Relaxed structures: NbGe2 on Ge(111)

The contact is strained to fit the semiconductor's face, in one or more orientations, and the learned potential PET-MAD chose the terminations. DFT then relaxed each cell, with the semiconductor's middle held.

A periodic cell with two interfaces (Ge176Nb32), relaxed in r2SCAN:
208
Lattice="-2.0067 10.4269 0 -8.0266 -6.9512 0 -2.4942 -7.7311 44.0694" pbc="T T T"
Ge -8.027 -6.951 1.229
Ge -6.02 -3.476 1.229
Ge -8.027 0 1.229
Ge -4.013 0 1.229
Ge -6.02 3.476 1.229
Ge -2.007 3.476 1.229
Ge -4.013 6.951 1.229
Ge -8.027 -2.317 2.048
Ge -4.013 -2.317 2.048
Ge -6.02 1.159 2.048
Ge -2.007 1.159 2.048
Ge -8.027 4.634 2.048
Ge -4.013 4.634 2.048
Ge -2.007 8.11 2.048
Ge -8.027 -2.317 4.506
Ge -4.013 -2.317 4.506
Ge -6.02 1.159 4.506
Ge -2.007 1.159 4.506
Ge -8.027 4.634 4.506
Ge -4.013 4.634 4.506
Ge -2.007 8.11 4.506
Ge -8.027 -4.634 5.325
Ge -6.02 -1.158 5.325
Ge -2.007 -1.158 5.325
Ge -8.027 2.317 5.325
Ge -4.013 2.317 5.325
Ge -6.02 5.793 5.325
Ge -2.007 5.793 5.325
Ge -8.04 -4.637 7.819
Ge -6.044 -1.155 7.8
Ge -2.005 -1.13 7.783
Ge -8.058 2.34 7.794
Ge -4.013 2.314 7.769
Ge -6.031 5.838 7.781
Ge -1.997 5.799 7.773
Ge -6.023 3.503 8.495
Ge -3.988 6.982 8.548
Ge -8.046 0.032 8.623
Ge -4.025 -0.005 8.588
Ge -2.016 3.484 8.613
Ge -8.049 -6.943 8.729
Ge -6.045 -3.473 8.658
Ge -6.036 3.481 10.899
Ge -4.122 -0.006 11.034
Ge -4.053 7.051 10.986
Ge -8.044 0.065 11.086
Ge -2.022 3.528 11.082
Ge -6.1 -3.436 11.16
Ge -8.056 -6.951 11.331
Ge -4.079 4.72 11.721
Ge -6.045 1.257 11.936
Ge -5.933 -5.797 11.963
Ge -4.04 -2.307 11.966
Ge -2.176 1.202 12.007
Ge -8.084 -2.227 12.051
Ge -10.092 1.101 12.232
Ge -4.516 4.905 14.144
Ge -7.977 -4.164 14.244
Ge -6.979 4.078 14.217
Nb -8.876 -6.76 14.318
Ge -1.78 -2.584 14.329
Ge -6.386 -1.215 14.329
Ge -3.544 -0.381 14.263
Ge -2.611 2.419 14.323
Nb -4.378 -3.34 14.421
Ge -8.206 0.831 14.421
Nb -5.516 1.679 14.531
Nb -9.241 -1.843 14.553
Ge -5.167 -4.899 16.418
Ge -8.944 -8.321 16.459
Ge -7.941 -5.503 16.487
Nb -7.193 -2.656 16.493
Ge -3.949 -1.903 16.506
Nb -7.955 2.695 16.451
Ge -4.963 3.292 16.541
Nb -3.899 6.084 16.482
Ge -10.089 -3.209 16.616
Ge -9.126 -0.25 16.582
Ge -5.91 0.244 16.597
Nb -2.917 0.899 16.587
Ge -7.014 -6.604 18.714
Nb -9 -4.373 18.744
Ge -6.021 -3.737 18.715
Ge -3.008 -3.15 18.667
Ge -8.023 -1.46 18.73
Ge -1.96 -0.306 18.739
Nb -10.051 0.945 18.715
Ge -7.029 1.532 18.682
Ge -4.045 1.995 18.741
Nb -6.072 4.416 18.695
Ge -2.979 5.034 18.747
Nb -4.981 -0.866 18.775
Nb -8.508 -6.929 20.943
Ge -5.521 -6.335 20.934
Ge -7.517 -4.011 20.937
Nb -4.487 -3.443 20.919
Ge -1.52 -2.857 20.93
Nb -9.522 -1.686 20.948
Ge -6.529 -1.09 20.924
Ge -3.474 -0.554 20.946
Ge -8.52 1.182 20.906
Nb -5.549 1.802 20.928
Ge -2.513 2.374 20.922
Ge -4.525 4.661 20.904
Ge -9.027 -8.369 23.148
Nb -6.037 -7.793 23.133
Ge -8.039 -5.474 23.124
Ge -5.009 -4.881 23.126
Nb -2.035 -4.328 23.15
Nb -7.022 -2.545 23.118
Ge -4 -2.001 23.127
Ge -6.059 0.336 23.14
Nb -2.974 0.911 23.135
Ge -10.065 -3.121 23.153
Ge -8.997 -0.222 23.156
Ge -5 3.231 23.16
Nb -4.063 -6.043 25.337
Nb -8.991 -4.281 25.308
Ge -6.019 -3.746 25.316
Ge -8.011 -1.427 25.327
Nb -5.003 -0.867 25.307
Ge -7.058 1.548 25.343
Ge -4.001 1.993 25.323
Nb -8.03 -9.47 25.362
Ge -10.012 -7.23 25.374
Ge -7.041 -6.587 25.356
Ge -3.036 -3.154 25.378
Ge -11.035 -1.921 25.379
Ge -10.466 -4.54 27.466
Ge -7.444 -4.099 27.532
Ge -6.488 -1.075 27.485
Ge -3.556 -0.562 27.524
Nb -5.524 1.708 27.479
Ge -9.465 -9.886 27.574
Nb -8.567 -6.845 27.61
Ge -5.629 -6.266 27.624
Nb -4.58 -3.452 27.581
Nb -9.404 -1.667 27.563
Ge -8.54 1.257 27.565
Ge -4.651 4.593 27.564
Nb -7.391 -2.414 29.539
Nb -2.991 1.002 29.527
Nb -2.068 -4.418 29.63
Nb -5.703 -7.907 29.74
Ge -8.41 -5.057 29.746
Ge -10.158 -3.046 29.739
Ge -9.471 -8.425 29.796
Ge -4.623 -5.224 29.788
Ge -8.724 -0.086 29.787
Ge -5.983 0.215 29.755
Ge -5.032 2.934 29.832
Ge -3.962 -2.141 29.874
Ge -6.455 -5.356 31.857
Ge -8.484 -2 32.046
Ge -8.568 -8.881 32.099
Ge -10.507 -5.503 32.133
Ge -2.45 -5.416 32.098
Ge -6.36 1.5 32.071
Ge -4.431 -2.007 32.304
Ge -6.466 -7.714 32.766
Ge -8.443 -11.224 32.945
Ge -8.506 -4.305 32.992
Ge -6.492 -0.828 32.979
Ge -4.407 2.706 33.031
Ge -10.495 -7.732 33.148
Ge -4.453 -4.339 33.063
Ge -8.49 -11.196 35.433
Ge -6.487 -7.726 35.356
Ge -8.497 -4.27 35.454
Ge -4.523 -4.273 35.51
Ge -6.493 -0.784 35.454
Ge -4.491 2.71 35.481
Ge -10.515 -7.748 35.56
Ge -10.512 -10.079 36.291
Ge -6.488 -10.038 36.254
Ge -8.487 -6.582 36.276
Ge -4.502 -6.587 36.284
Ge -10.5 -3.091 36.273
Ge -6.514 -3.096 36.296
Ge -4.5 0.388 36.297
Ge -10.521 -10.048 38.744
Ge -6.508 -10.048 38.744
Ge -8.514 -6.573 38.744
Ge -4.501 -6.573 38.744
Ge -10.521 -3.097 38.744
Ge -6.508 -3.097 38.744
Ge -4.501 0.379 38.744
Ge -10.521 -12.365 39.564
Ge -8.514 -8.89 39.564
Ge -4.501 -8.89 39.564
Ge -10.521 -5.414 39.564
Ge -6.508 -5.414 39.564
Ge -8.514 -1.938 39.564
Ge -4.501 -1.938 39.564
Ge -10.521 -12.365 42.021
Ge -8.514 -8.89 42.021
Ge -4.501 -8.89 42.021
Ge -10.521 -5.414 42.021
Ge -6.508 -5.414 42.021
Ge -8.514 -1.938 42.021
Ge -4.501 -1.938 42.021
Ge -8.514 -11.207 42.841
Ge -10.521 -7.731 42.841
Ge -6.508 -7.731 42.841
Ge -8.514 -4.256 42.841
Ge -4.501 -4.256 42.841
Ge -6.508 -0.78 42.841
Ge -4.501 2.696 42.841
